Relaxed structures: In0.125Al0.875N/Al0.25Ga0.75N on GaN(0001)

Each layer is strained to the substrate's lattice, and an alloy is one quasirandom cell.

A superlattice of the two layers (Al28Ga17In3N48), relaxed in r2SCAN:
96
Lattice="6.364 0 0 -3.182 5.5114 0 0 0 30.4934" pbc="T T T"
N 0.002 1.69 0.644
N -1.713 4.668 0.643
N 1.717 4.668 0.58
N 3.183 1.837 0.664
Al 3.176 3.687 1.244
Al 1.586 0.917 1.264
Al 4.781 0.909 1.251
In 0.009 3.678 1.28
N 1.586 0.921 3.183
N 4.775 0.917 3.177
N 3.176 3.682 3.159
N -0.001 3.677 3.404
Al 3.181 1.846 3.747
Al -0.003 1.821 3.822
Al -1.617 4.603 3.805
Al 1.611 4.603 3.81
N 3.181 1.854 5.642
N -0.003 1.83 5.727
N -1.617 4.602 5.69
N 1.612 4.603 5.692
Al 1.616 0.919 6.248
Al -0.003 3.706 6.235
Al 4.744 0.919 6.251
Al 3.18 3.672 6.278
N 1.728 0.863 8.118
N 4.632 0.863 8.12
N -0.002 3.83 8.138
N 3.18 3.667 8.187
In -0.001 1.83 8.779
Al 3.18 1.832 8.797
Al -1.601 4.618 8.751
Al 1.597 4.618 8.75
N -1.722 4.681 10.649
N 1.718 4.68 10.649
N 3.18 1.839 10.746
N -0.001 1.702 10.894
Al 3.181 3.697 11.317
Al 1.596 0.905 11.379
Al 4.765 0.905 11.377
In -0.002 3.725 11.381
N 1.602 0.895 13.295
N 4.76 0.896 13.292
N 3.182 3.676 13.256
N -0.001 3.672 13.498
Al -0.002 1.807 13.896
Al 3.182 1.832 13.857
Al -1.608 4.589 13.926
Al 1.606 4.59 13.922
N 3.185 1.836 15.752
N -0.002 1.851 15.798
N -1.575 4.569 15.816
N 1.576 4.571 15.808
Ga 1.596 0.915 16.416
Ga 4.769 0.912 16.425
Al 0.003 3.665 16.383
Ga 3.18 3.66 16.439
N 0.038 3.689 18.295
N 1.632 0.936 18.369
N 4.735 0.895 18.389
N 3.149 3.644 18.401
Ga 0.001 1.841 18.947
Al 1.584 4.584 18.949
Al 3.186 1.83 18.976
Ga -1.578 4.583 18.952
N 0.001 1.836 20.901
N 3.183 1.829 20.874
N -1.584 4.588 20.911
N 1.586 4.587 20.853
Ga 1.591 0.917 21.528
Ga 4.775 0.909 21.518
Ga 0.008 3.669 21.53
Ga 3.177 3.671 21.507
N 1.554 0.934 23.497
N 4.813 0.932 23.488
N 0.003 3.631 23.491
N 3.181 3.676 23.467
Al -0.001 1.838 24.1
Ga 3.185 1.834 24.079
Ga -1.587 4.587 24.101
Ga 1.588 4.589 24.103
N 3.185 1.837 26.024
N -0.002 1.879 26.014
N -1.556 4.568 26.071
N 1.556 4.571 26.066
Ga 1.592 0.924 26.644
Ga 4.772 0.922 26.655
Al 0.003 3.668 26.666
Ga 3.18 3.667 26.666
N 1.634 0.948 28.599
N 4.733 0.907 28.619
N 3.149 3.644 28.625
N 0.038 3.691 28.585
Ga 0.001 1.82 29.197
Al 3.185 1.839 29.228
Ga -1.603 4.603 29.193
Al 1.609 4.604 29.189
